Relaxed structures from a DFT study of Fe on In's site in In2O3 (Ia-3)

They can include metastable forms and reference structures, such as a clean host or a free molecule. Learned potentials proposed many of the starting structures, and made any amorphous part.

A periodic cell (FeIn63O96, charge +1, net moment 4 μB), relaxed in HSE06:
160
Lattice="0 -10.157 -10.157 0 -10.157 10.157 -10.157 0 10.157" pbc="T T T"
In -2.191 -10.158 -7.624
In -0.007 -7.612 -7.267
O -0.964 -11.577 -6.431
O -1.441 -8.817 -6.033
In -2.526 -12.364 -5.089
In -0.004 -10.158 -5.076
O -1.413 -13.907 -4.106
O -3.751 -8.813 -4.097
O -4.114 -11.582 -3.739
O -1.361 -11.131 -3.658
O -0.976 -6.502 -3.735
In -2.179 -15.252 -2.535
In -2.899 -10.157 -2.539
In -2.179 -5.062 -2.544
In -5.072 -12.72 -2.23
O -6.579 -10.987 -1.555
O -3.731 -14.267 -1.425
O -1.361 -9.183 -1.421
O -0.976 -13.812 -1.343
O -4.114 -8.732 -1.34
O -0.925 -3.61 -1.345
O -1.413 -16.583 -0.969
O -3.751 -11.501 -0.981
O -1.413 -6.407 -0.973
In -5.082 -15.225 0
In -0.003 -15.235 0.004
In -2.554 -13.037 -0.005
In -7.641 -12.319 -0.027
In -0.004 -10.156 -0.003
In -5.088 -10.116 0.004
In -2.526 -7.949 0.01
In -5.068 -5.064 0.009
In -2.527 -2.869 -0.006
O -1.396 -1.33 0.949
O -3.667 -16.575 0.978
O -1.441 -11.496 0.954
O -6.496 -8.804 0.975
O -3.65 -6.416 0.972
O -0.971 -18.883 1.346
O -4.119 -13.807 1.337
O -6.06 -11.564 1.279
O -4.093 -3.65 1.341
O -1.354 -14.262 1.418
O -8.813 -11.115 1.383
O -3.728 -9.176 1.422
O -0.964 -8.737 1.352
O -6.417 -6.045 1.422
O -1.338 -4.102 1.414
In -0.007 -12.702 2.189
In -5.074 -7.607 2.202
In -2.888 -15.235 2.539
In -2.191 -10.156 2.545
In -7.282 -10.147 2.53
In -2.87 -5.078 2.539
In -5.087 -12.693 2.866
In -5.074 -2.55 2.876
O -3.741 -11.131 3.647
O -4.119 -16.664 3.741
O -1.354 -16.209 3.661
O -6.424 -14.273 3.661
O -9.186 -13.825 3.722
O -0.971 -11.587 3.733
O -8.824 -9.189 3.653
O -6.054 -8.739 3.731
O -4.093 -6.507 3.737
O -1.338 -6.055 3.664
O -6.417 -4.112 3.657
O -3.728 -0.981 3.657
O -3.667 -13.896 4.101
O -6.505 -11.508 4.073
O -1.396 -8.827 4.13
O -8.739 -6.423 4.11
O -3.65 -3.741 4.106
In -2.554 -17.434 5.084
In -5.082 -15.245 5.078
In -0.003 -15.235 5.074
In -7.619 -13.045 5.073
In -2.548 -12.36 5.073
In -5.082 -10.159 5.072
In -7.62 -7.965 5.078
In -2.527 -7.288 5.085
In -5.068 -5.093 5.07
In -7.611 -2.886 5.08
In -5.088 -0.041 5.074
O -1.413 -13.887 6.047
O -8.739 -11.507 6.045
O -6.491 -6.429 6.048
O -6.493 -16.653 6.076
O -3.658 -8.821 6.051
O -6.049 -13.84 6.423
O -4.113 -11.583 6.416
O -9.189 -8.74 6.424
O -0.925 -6.546 6.423
O -6.041 -3.676 6.41
O -3.731 -16.204 6.504
O -8.806 -14.271 6.497
O -1.342 -11.135 6.495
O -6.423 -9.191 6.495
O -3.713 -6.058 6.499
O -8.81 -4.102 6.496
O -6.579 -19.483 6.634
In -5.072 -17.75 7.308
In -10.155 -12.7 7.274
In -5.076 -7.618 7.273
In -7.274 -15.234 7.628
In -7.963 -10.157 7.618
In -2.885 -10.157 7.618
In -7.274 -5.08 7.607
In -10.133 -17.797 7.983
In -5.076 -12.696 7.962
In -10.155 -7.614 7.961
O -8.81 -16.212 8.739
O -3.713 -14.256 8.736
O -6.424 -11.123 8.74
O -1.342 -9.179 8.741
O -8.806 -6.043 8.738
O -9.098 -1.258 8.684
O -6.041 -16.638 8.825
O -9.189 -11.573 8.811
O -4.113 -8.731 8.819
O -6.05 -6.474 8.813
O -8.667 -18.994 9.144
O -6.491 -13.884 9.187
O -3.658 -11.493 9.184
O -8.739 -8.806 9.191
O -6.493 -3.66 9.16
In -10.14 -20.272 10.143
In -7.611 -17.428 10.155
In -7.62 -12.349 10.157
In -5.082 -10.155 10.163
In -2.548 -7.954 10.162
In -7.619 -7.269 10.162
In -10.15 -5.07 10.154
O -8.739 -13.891 11.125
O -8.73 -3.713 11.104
O -6.505 -8.806 11.162
O -9.184 -16.66 11.499
O -6.054 -11.575 11.504
O -9.186 -6.489 11.514
O -8.824 -11.124 11.583
O -3.741 -9.183 11.588
O -6.424 -6.041 11.575
In -10.155 -2.535 12.342
In -5.087 -7.62 12.369
In -7.96 -15.235 12.696
In -7.282 -10.167 12.705
In -7.965 -5.078 12.696
In -10.155 -7.621 13.05
O -9.184 -13.81 13.893
O -8.813 -9.199 13.853
O -6.06 -8.75 13.956
O -6.496 -11.51 14.26
O -8.73 -6.444 14.288
In -10.14 -10.198 15.25
In -10.15 -5.087 15.239
In -7.641 -7.995 15.262
O -8.667 -11.476 16.248
O -9.098 -8.899 16.709
In -10.133 -12.674 17.41
Fe -7.92 -10.157 17.775

A periodic cell (FeIn63O96, charge +2, net moment 3 μB), relaxed in HSE06:
160
Lattice="0 -10.157 -10.157 0 -10.157 10.157 -10.157 0 10.157" pbc="T T T"
In -2.164 -10.178 -7.627
O -0.963 -11.574 -6.504
O -1.399 -8.808 -6.13
In -2.549 -12.358 -5.083
In 0 -5.079 -5.078
O -1.418 -13.888 -4.114
O -3.648 -8.817 -4.127
O -4.114 -11.576 -3.731
O -1.349 -11.127 -3.7
O -0.969 -6.509 -3.746
In 0.001 -12.706 -2.884
In -2.198 -5.096 -2.555
In -2.201 -15.24 -2.549
In -2.884 -10.156 -2.549
In -0.021 -17.785 -2.164
In -5.083 -12.706 -2.201
O -3.731 -14.271 -1.418
O -6.504 -11.12 -1.417
O -1.346 -9.191 -1.426
O -4.11 -8.743 -1.353
O -0.951 -3.659 -1.359
O -0.97 -13.857 -1.349
O -1.417 -16.661 -0.963
O -3.7 -11.506 -0.971
O -1.414 -6.416 -0.972
In -0.007 -15.241 0.012
In -2.549 -13.041 0.001
In -7.628 -12.321 -0.021
In 0 -10.157 0
In -5.084 -10.145 -0.007
In -2.536 -7.961 -0.004
In -5.079 -5.079 0
In -2.53 -2.892 -0.049
Fe 0 0 0
O -1.238 -1.233 0.761
O -3.645 -16.594 0.975
O -1.426 -11.503 0.966
O -6.498 -8.798 0.951
O -3.648 -6.411 0.969
O -0.762 -19.075 1.234
O -8.923 -10.919 1.238
O -4.127 -13.805 1.34
O -6.131 -11.556 1.349
O -0.966 -8.731 1.346
O -4.093 -3.64 1.331
O -1.353 -14.267 1.414
O -3.741 -9.185 1.414
O -6.427 -6.043 1.434
O -1.349 -4.026 1.399
In -0.004 -12.693 2.197
In -5.061 -7.602 2.198
In -2.885 -15.23 2.542
In -2.196 -10.153 2.536
In -7.266 -10.108 2.53
In -2.88 -5.059 2.535
In -5.098 -12.692 2.88
In -10.108 -7.627 2.891
In -0.001 -7.608 2.884
In -5.083 -2.542 2.885
O -1.331 -16.221 3.64
O -3.746 -11.126 3.648
O -1.34 -6.03 3.647
O -3.72 -0.974 3.645
O -4.104 -16.654 3.732
O -6.425 -14.261 3.66
O -9.182 -13.802 3.72
O -0.972 -11.571 3.741
O -8.797 -9.206 3.659
O -6.043 -8.723 3.73
O -4.098 -6.49 3.735
O -6.422 -4.098 3.667
O -3.666 -13.892 4.098
O -6.517 -11.488 4.093
O -1.414 -8.804 4.11
O -8.724 -6.427 4.114
O -3.66 -3.732 4.104
In -2.535 -17.434 5.06
In -5.078 -15.234 5.079
In -7.615 -13.042 5.084
In -2.555 -12.355 5.061
In -10.145 -10.163 5.073
In -5.078 -10.157 5.078
In -0.012 -10.15 5.084
In -7.602 -7.959 5.096
In -2.542 -7.272 5.074
In -5.079 -5.079 5.078
In 0 -5.078 5.079
In -7.622 -2.88 5.098
In -5.079 0 5.079
O -1.433 -13.887 6.043
O -8.743 -11.51 6.047
O -6.497 -16.582 6.053
O -3.64 -8.826 6.064
O -6.491 -6.422 6.059
O -6.059 -13.823 6.422
O -4.114 -11.591 6.427
O -9.185 -8.743 6.416
O -0.975 -6.512 6.437
O -6.053 -3.66 6.425
O -6.437 -19.34 6.512
O -3.735 -16.216 6.49
O -8.817 -14.284 6.51
O -1.359 -11.108 6.498
O -6.411 -9.188 6.509
O -3.732 -6.053 6.497
O -8.826 -4.093 6.517
In -5.074 -17.772 7.272
In -0.049 -12.687 7.266
In -5.059 -7.622 7.277
In -7.277 -15.255 7.622
In -7.961 -10.161 7.621
In -2.891 -10.206 7.627
In -7.272 -5.084 7.615
In -5.096 -12.712 7.959
In -10.153 -7.621 7.961
O -3.73 -14.271 8.723
O -6.416 -11.129 8.743
O -8.804 -6.047 8.743
O -6.064 -16.674 8.826
O -8.808 -16.288 8.758
O -9.191 -11.583 8.811
O -4.026 -8.758 8.808
O -6.03 -6.509 8.817
O -1.234 -9.395 8.919
O -9.395 -1.239 8.923
O -6.509 -13.903 9.188
O -3.659 -11.516 9.206
O -8.731 -8.811 9.191
O -6.512 -3.72 9.182
O -8.919 -19.081 9.395
In -10.15 -5.073 10.145
In -7.627 -17.423 10.206
In -7.621 -12.353 10.161
In -5.073 -10.169 10.164
In -2.529 -7.993 10.178
In -7.608 -7.273 10.156
In -5.078 -5.078 10.157
O -8.743 -13.898 11.129
O -6.457 -8.808 11.128
O -8.739 -3.653 11.12
O -9.206 -16.655 11.516
O -6.047 -11.571 11.51
O -9.187 -6.457 11.506
O -8.811 -11.123 11.583
O -3.653 -9.194 11.575
O -6.426 -6.043 11.575
In -10.135 -2.529 12.321
In -5.074 -7.608 12.358
In -7.958 -15.218 12.712
In -7.273 -10.158 12.706
In -7.956 -5.074 12.706
O -9.188 -13.805 13.903
O -8.808 -9.187 13.857
O -6.043 -8.738 13.888
O -6.509 -11.497 14.284
O -8.739 -6.426 14.271
In -7.608 -7.956 15.24
O -8.758 -11.506 16.288
O -9.194 -8.74 16.661
In -7.993 -10.136 17.785

A periodic cell (FeIn63O96, charge +1, net moment 4 μB), relaxed in HSE06:
160
Lattice="0 -10.157 -10.157 0 -10.157 10.157 -10.157 0 10.157" pbc="T T T"
In -2.17 -10.221 -7.638
O -0.96 -11.593 -6.433
O -1.409 -8.818 -6.134
In -2.548 -12.362 -5.07
In 0 -10.165 -5.08
In 0.001 -5.079 -5.079
O -1.42 -13.896 -4.104
O -3.643 -8.816 -4.125
O -4.118 -11.577 -3.726
O -1.351 -11.129 -3.67
O -0.969 -6.507 -3.749
In 0 -12.704 -2.883
In -2.197 -5.085 -2.552
In -2.193 -15.25 -2.538
In -2.891 -10.158 -2.542
In -5.092 -12.704 -2.194
In -0.001 -7.622 -2.199
O -3.735 -14.273 -1.419
O -6.494 -11.13 -1.423
O -1.349 -9.193 -1.422
O -4.118 -8.745 -1.354
O -0.954 -3.659 -1.353
O -0.977 -13.842 -1.344
O -1.4 -16.655 -0.964
O -3.699 -11.507 -0.964
O -1.421 -6.426 -0.982
In -2.548 -13.039 0
In -7.655 -12.316 -0.027
In -5.097 -10.15 -0.006
In 0.001 -10.157 -0.001
In -2.542 -7.966 -0.006
In -5.078 -5.079 -0.001
In -0.001 -5.084 -0.011
In -2.538 -2.892 -0.009
Fe 0 0 -0.001
O -1.394 -1.351 0.927
O -3.635 -16.59 0.968
O -1.422 -11.502 0.966
O -6.49 -8.802 0.968
O -3.659 -6.428 0.968
O -0.775 -19.068 1.233
O -8.94 -10.93 1.25
O -4.124 -13.804 1.34
O -6.139 -11.567 1.345
O -0.967 -8.73 1.342
O -4.107 -3.661 1.346
O -1.349 -14.262 1.417
O -3.739 -9.196 1.411
O -6.429 -6.047 1.423
O -1.349 -4.125 1.407
In -5.071 -7.613 2.196
In -0.035 -2.545 2.165
In -2.882 -15.231 2.539
In -2.195 -10.154 2.535
In -7.284 -10.118 2.522
In -2.887 -5.084 2.541
In -5.099 -12.689 2.876
In -10.119 -7.64 2.874
In -5.084 -2.548 2.892
O -1.33 -16.222 3.637
O -3.745 -11.128 3.645
O -4.104 -16.651 3.729
O -6.427 -14.257 3.655
O -9.192 -13.804 3.711
O -0.968 -11.572 3.738
O -8.802 -9.205 3.663
O -6.048 -8.729 3.736
O -4.103 -6.504 3.739
O -1.342 -6.047 3.665
O -6.425 -4.105 3.671
O -3.731 -0.984 3.658
O -3.664 -13.89 4.096
O -6.517 -11.487 4.091
O -1.416 -8.812 4.104
O -8.729 -6.431 4.111
O -3.659 -3.742 4.113
In -2.531 -17.438 5.054
In -5.077 -15.23 5.074
In -7.623 -13.035 5.072
In -2.549 -12.353 5.063
In -5.078 -10.157 5.078
In -7.606 -7.962 5.093
In -2.532 -7.279 5.083
In -5.079 -5.084 5.081
In 0.001 -5.079 5.078
In -7.624 -2.877 5.102
In -5.078 0 5.078
O -6.497 -16.573 6.043
O -1.427 -13.883 6.045
O -8.74 -11.503 6.051
O -3.638 -8.828 6.065
O -6.492 -6.425 6.06
O -6.053 -13.81 6.417
O -4.108 -11.585 6.42
O -9.188 -8.742 6.417
O -0.964 -6.51 6.444
O -6.052 -3.663 6.427
O -6.424 -19.331 6.498
O -3.73 -16.209 6.485
O -8.813 -14.267 6.49
O -1.354 -11.11 6.492
O -6.411 -9.187 6.51
O -3.729 -6.057 6.501
O -8.825 -4.093 6.519
In -5.072 -17.766 7.264
In -0.037 -12.675 7.282
In -5.056 -7.625 7.28
In -7.269 -15.23 7.614
In -7.961 -10.161 7.621
In -2.872 -10.197 7.633
In -7.274 -5.084 7.617
In -10.121 -17.77 7.991
In -5.085 -12.701 7.959
O -8.807 -16.189 8.749
O -3.727 -14.268 8.732
O -6.417 -11.118 8.744
O -8.807 -6.053 8.739
O -6.049 -16.654 8.809
O -9.189 -11.585 8.814
O -4.017 -8.748 8.81
O -6.032 -6.511 8.816
O -1.216 -9.385 8.906
O -9.381 -1.247 8.923
O -8.762 -18.964 9.228
O -6.497 -13.887 9.187
O -3.666 -11.512 9.188
O -8.734 -8.812 9.189
O -6.521 -3.724 9.188
In -7.618 -17.422 10.164
In -10.155 -15.23 10.167
In -7.613 -12.348 10.162
In -5.059 -10.164 10.161
In -2.501 -7.999 10.182
In -7.608 -7.275 10.155
In -5.078 -5.079 10.156
O -8.735 -13.889 11.138
O -6.457 -8.808 11.119
O -8.755 -3.66 11.12
O -9.201 -16.656 11.509
O -6.038 -11.57 11.51
O -9.179 -6.473 11.499
O -8.807 -11.121 11.578
O -3.662 -9.185 11.579
O -6.421 -6.042 11.575
In -5.063 -7.611 12.349
In -10.155 -12.692 12.354
In -7.959 -15.229 12.707
In -7.265 -10.156 12.697
In -7.963 -5.065 12.693
In -10.155 -7.61 13.038
O -8.805 -9.185 13.825
O -9.187 -13.808 13.905
O -6.038 -8.738 13.882
O -6.513 -11.499 14.28
O -8.735 -6.419 14.259
In -10.155 -10.149 15.235
In -7.608 -7.952 15.226
O -8.747 -11.497 16.29
O -9.196 -8.721 16.588
In -7.985 -10.094 17.794

A periodic cell (FeIn63O96, net moment 5 μB), relaxed in HSE06:
160
Lattice="0 -10.157 -10.157 0 -10.157 10.157 -10.157 0 10.157" pbc="T T T"
In -2.193 -10.161 -7.623
In 0 -7.617 -7.274
O -0.969 -11.578 -6.427
O -1.426 -8.813 -6.049
In -2.541 -12.351 -5.081
In -0.002 -10.157 -5.08
O -1.418 -13.894 -4.109
O -3.687 -8.816 -4.107
O -4.111 -11.58 -3.734
O -1.349 -11.127 -3.659
O -0.969 -6.499 -3.736
In 0 -12.698 -2.886
In -2.192 -15.239 -2.538
In -2.891 -10.157 -2.54
In -2.192 -5.075 -2.542
In -5.102 -12.677 -2.198
In 0 -7.616 -2.194
O -6.491 -11.067 -1.482
O -3.736 -14.259 -1.425
O -1.349 -9.188 -1.421
O -0.969 -13.816 -1.344
O -4.111 -8.735 -1.345
O -0.961 -3.648 -1.343
O -1.413 -16.585 -0.975
O -3.687 -11.499 -0.973
O -1.418 -6.421 -0.97
In -5.077 -15.229 -0.003
In 0.001 -15.243 0
In -2.545 -13.038 -0.005
In -7.631 -12.324 -0.028
In -0.002 -10.157 0
In -5.106 -10.145 -0.022
In -2.541 -7.963 0.001
In -5.078 -5.078 0.001
In -2.536 -2.881 -0.001
O -3.658 -16.579 0.97
O -1.426 -11.502 0.969
O -6.505 -8.811 0.975
O -3.655 -6.421 0.97
O -1.412 -1.34 0.96
O -0.959 -18.896 1.336
O -4.108 -13.813 1.343
O -6.054 -11.574 1.323
O -0.969 -8.737 1.347
O -4.106 -3.656 1.343
O -1.344 -14.266 1.419
O -8.814 -11.118 1.412
O -3.739 -9.189 1.415
O -6.422 -6.052 1.416
O -1.343 -4.107 1.42
In 0 -12.697 2.195
In -5.077 -7.618 2.193
In -2.884 -15.236 2.539
In -7.274 -10.158 2.537
In -2.193 -10.154 2.543
In -2.882 -5.079 2.539
In -5.08 -12.695 2.875
In -5.077 -2.539 2.884
O -4.108 -16.658 3.734
O -1.344 -16.206 3.659
O -6.421 -14.269 3.659
O -9.185 -13.818 3.73
O -0.959 -11.576 3.742
O -3.732 -11.13 3.656
O -8.814 -9.186 3.66
O -6.049 -8.739 3.734
O -4.106 -6.501 3.734
O -1.343 -6.051 3.657
O -6.422 -4.105 3.661
O -3.739 -0.969 3.662
O -3.658 -13.893 4.107
O -6.498 -11.505 4.1
O -1.412 -8.817 4.118
O -8.737 -6.419 4.106
O -3.655 -3.736 4.107
In -2.545 -17.433 5.083
In -5.077 -15.243 5.081
In 0.001 -15.229 5.078
In -7.616 -13.045 5.077
In -2.535 -12.355 5.077
In -5.077 -10.159 5.077
In -7.618 -7.962 5.078
In -2.536 -7.276 5.078
In -5.077 -5.079 5.076
In -7.615 -2.865 5.097
In -5.106 -0.012 5.099
O -8.737 -11.504 6.046
O -3.657 -8.816 6.05
O -6.499 -6.423 6.049
O -6.499 -16.603 6.053
O -1.412 -13.887 6.053
O -6.048 -13.823 6.423
O -4.106 -11.58 6.421
O -9.187 -8.738 6.424
O -0.961 -6.509 6.42
O -6.046 -3.66 6.421
O -3.736 -16.212 6.502
O -8.81 -14.269 6.5
O -1.338 -11.133 6.499
O -6.422 -9.188 6.498
O -3.73 -6.052 6.498
O -8.812 -4.091 6.5
O -6.491 -19.404 6.559
In -5.102 -17.794 7.276
In -5.077 -7.617 7.272
In -7.271 -15.241 7.618
In -7.963 -10.157 7.617
In -2.88 -10.157 7.617
In -7.271 -5.073 7.616
In -10.139 -17.795 7.95
In -5.077 -12.697 7.962
O -8.812 -16.223 8.734
O -3.73 -14.263 8.737
O -6.422 -11.127 8.736
O -1.338 -9.182 8.735
O -8.81 -6.045 8.734
O -6.046 -16.654 8.813
O -9.187 -11.577 8.81
O -4.106 -8.735 8.813
O -6.048 -6.491 8.811
O -9.157 -1.367 8.774
O -8.663 -19.027 9.103
O -6.499 -13.891 9.185
O -3.657 -11.499 9.185
O -8.737 -8.81 9.188
O -6.499 -3.712 9.181
In -10.138 -20.307 10.133
In -7.615 -17.45 10.138
In -7.618 -12.352 10.157
In -5.077 -10.156 10.157
In -2.535 -7.96 10.157
In -7.616 -7.269 10.158
In -10.154 -5.074 10.157
O -8.737 -13.896 11.128
O -6.498 -8.81 11.134
O -8.733 -3.724 11.118
O -9.179 -16.669 11.492
O -6.049 -11.576 11.5
O -9.185 -6.497 11.504
O -8.814 -11.128 11.574
O -3.732 -9.185 11.578
O -6.421 -6.046 11.575
In -10.153 -2.536 12.344
In -5.08 -7.62 12.359
In -7.956 -15.236 12.696
In -7.274 -10.157 12.697
In -7.963 -5.079 12.696
In -10.153 -7.622 13.047
O -8.814 -9.197 13.822
O -9.179 -13.803 13.899
O -6.054 -8.74 13.912
O -6.505 -11.504 14.259
O -8.733 -6.434 14.274
In -10.154 -5.083 15.234
In -10.138 -10.164 15.258
In -7.631 -7.99 15.262
O -8.663 -11.444 16.288
O -9.157 -8.791 16.618
In -10.139 -12.677 17.441
Fe -7.956 -10.157 17.774
